Relaxed structures: R-3m KTbS2(10-14) on F-43m GaAs(110)

2 cells of KTbS2(10-14) on 3 of GaAs(110), with [1-210] along [1-10]; the film is strained by −1.1% and −1.9% in the plane and +0.8% along its normal. The learned potential PET-MAD placed the film on the substrate, for up to three pairs of terminations. DFT then relaxed up to 6 Å on each side of the interface, with the rest of the substrate held and the rest of the film rigid, and the same atoms of each slab alone.

The interface (36 As, 36 Ga, 14 K, 28 S and 14 Tb atoms), relaxed in r2SCAN+rVV10:
128
Lattice="3.9949 0 0 0 16.9491 0 0 0 57.6" pbc="T T F"
As 3.987 1.229 7.269
As 3.987 6.878 7.269
As 3.987 12.528 7.269
Ga 1.99 2.421 7.939
Ga 1.99 8.071 7.939
Ga 1.99 13.72 7.939
Ga 3.994 0.015 9.423
Ga 3.994 5.665 9.423
Ga 3.994 11.314 9.423
As 1.995 4.246 9.523
As 1.995 9.896 9.523
As 1.995 15.546 9.523
As 3.994 1.387 11.489
Ga 1.997 2.811 11.52
As 3.994 7.037 11.489
Ga 1.997 8.46 11.52
As 3.994 12.687 11.489
Ga 1.997 14.11 11.52
Ga 0 0 13.502
As 1.998 4.237 13.502
Ga 0 5.65 13.502
As 1.998 9.887 13.502
Ga 0 11.299 13.502
As 1.998 15.537 13.502
As 0 1.412 15.5
Ga 1.998 2.825 15.5
As 0 7.062 15.5
Ga 1.998 8.475 15.5
As 0 12.712 15.5
Ga 1.998 14.124 15.5
Ga 0 0 17.497
As 1.998 4.237 17.497
Ga 0 5.65 17.497
As 1.998 9.887 17.497
Ga 0 11.299 17.497
As 1.998 15.537 17.497
As 0 1.412 19.494
Ga 1.998 2.825 19.494
As 0 7.062 19.494
Ga 1.998 8.475 19.494
As 0 12.712 19.494
Ga 1.998 14.124 19.494
Ga 0 0 21.492
As 1.998 4.237 21.492
Ga 0 5.65 21.492
As 1.998 9.887 21.492
Ga 0 11.299 21.492
As 1.998 15.537 21.492
As 0 1.412 23.489
Ga 1.998 2.825 23.489
As 0 7.062 23.489
Ga 1.998 8.475 23.489
As 0 12.712 23.489
Ga 1.998 14.124 23.489
As 1.998 4.22 25.437
Ga 0.001 5.583 25.38
As 1.998 9.986 25.435
Ga 0.001 16.912 25.508
Ga 0.001 11.401 25.602
As 1.999 15.466 25.563
As 0 7.098 27.256
Ga 1.998 8.451 27.279
As 0.001 1.471 27.449
Ga 1.999 2.849 27.445
Ga 2 14.145 27.694
As 0.003 12.658 27.806
Ga 3.994 5.399 28.903
Ga 0.002 0.145 29.483
As 1.997 4.209 29.474
As 1.999 9.389 29.46
Ga 0.002 10.728 29.568
As 2 15.66 29.629
S 0.003 1.54 31.476
K 2.001 12.991 31.745
S 0.004 10.666 32.078
Tb 2 16.793 32.341
Tb 2.002 8.7 32.354
K 2.011 4.245 32.493
S 0.005 6.833 32.529
S 0.003 15.024 32.76
S 2.001 0.286 35.059
S 2.002 8.759 35.101
K 0.004 11.192 35.24
Tb 0.004 6.881 35.319
K 0.004 2.587 35.406
Tb 0.004 15.3 35.391
S 2.002 4.986 35.526
S 2.001 13.469 35.599
S 0.004 6.893 38.13
S 0.004 15.367 38.13
K 2.001 0.796 38.319
Tb 2.001 5.034 38.319
K 2.001 9.271 38.319
Tb 2.001 13.508 38.319
S 0.003 3.172 38.512
S 0.003 11.647 38.512
S 2.002 5.043 41.097
S 2.002 13.517 41.097
Tb 0.003 3.183 41.287
K 0.004 7.42 41.287
Tb 0.003 11.658 41.287
K 0.004 15.895 41.287
S 2 1.322 41.48
S 2 9.797 41.48
S 0.004 3.192 44.066
S 0.004 11.667 44.066
Tb 2.001 1.333 44.255
K 2.001 5.57 44.255
Tb 2.001 9.808 44.255
K 2.001 14.045 44.255
S 0.003 7.947 44.448
S 0.003 16.421 44.448
S 2.002 1.35 47.033
S 2.002 9.824 47.033
K 0.006 3.688 47.226
Tb 0.003 7.987 47.224
K 0.006 12.163 47.226
Tb 0.003 16.462 47.224
S 2 6.082 47.307
S 2 14.557 47.307
Tb 2 5.979 49.955
S 0.006 7.888 49.978
Tb 2 14.454 49.955
S 0.006 16.363 49.978
K 2.006 1.83 50.361
S 0.005 4.249 50.353
K 2.006 10.305 50.361
S 0.005 12.724 50.353

The strained slab of R-3m KTbS2(10-14) alone (14 K, 28 S and 14 Tb atoms), relaxed in r2SCAN+rVV10:
56
Lattice="3.9949 0 0 0 16.9491 0 0 0 32" pbc="T T F"
S 0.006 2.132 6.923
K 2.005 4.55 6.916
S 0.006 10.607 6.925
K 2.005 13.025 6.914
Tb 2.003 0.39 7.325
S 0.006 6.956 7.298
Tb 2.003 8.866 7.326
S 0.006 15.43 7.298
S 2.003 0.298 9.967
S 2.003 8.773 9.968
K 0.006 2.686 10.063
Tb 0.005 6.858 10.061
K 0.006 11.16 10.065
Tb 0.005 15.332 10.061
S 2.003 5.017 10.243
S 2.003 13.492 10.243
S 0.005 6.903 12.842
S 0.005 15.378 12.842
K 2.002 0.807 13.032
Tb 2.002 5.044 13.032
K 2.002 9.281 13.032
Tb 2.002 13.519 13.032
S 0.004 3.183 13.225
S 0.004 11.658 13.225
S 2.003 5.053 15.81
S 2.003 13.528 15.81
Tb 0.005 3.194 16
K 0.005 7.431 16
Tb 0.005 11.668 16
K 0.005 15.905 16
S 2.001 1.333 16.193
S 2.001 9.807 16.193
S 0.005 3.203 18.778
S 0.005 11.677 18.778
Tb 2.002 1.343 18.968
K 2.002 5.581 18.968
Tb 2.002 9.818 18.968
K 2.002 14.055 18.968
S 0.004 7.957 19.161
S 0.004 16.431 19.161
S 2.003 1.36 21.746
S 2.003 9.835 21.746
K 0.007 3.699 21.939
Tb 0.005 7.998 21.937
K 0.007 12.173 21.939
Tb 0.005 16.472 21.937
S 2.001 6.093 22.019
S 2.001 14.567 22.019
Tb 2.001 5.99 24.667
S 0.007 7.899 24.691
Tb 2.001 14.464 24.667
S 0.007 16.373 24.691
K 2.007 1.84 25.073
S 0.006 4.26 25.066
K 2.007 10.315 25.073
S 0.006 12.734 25.066
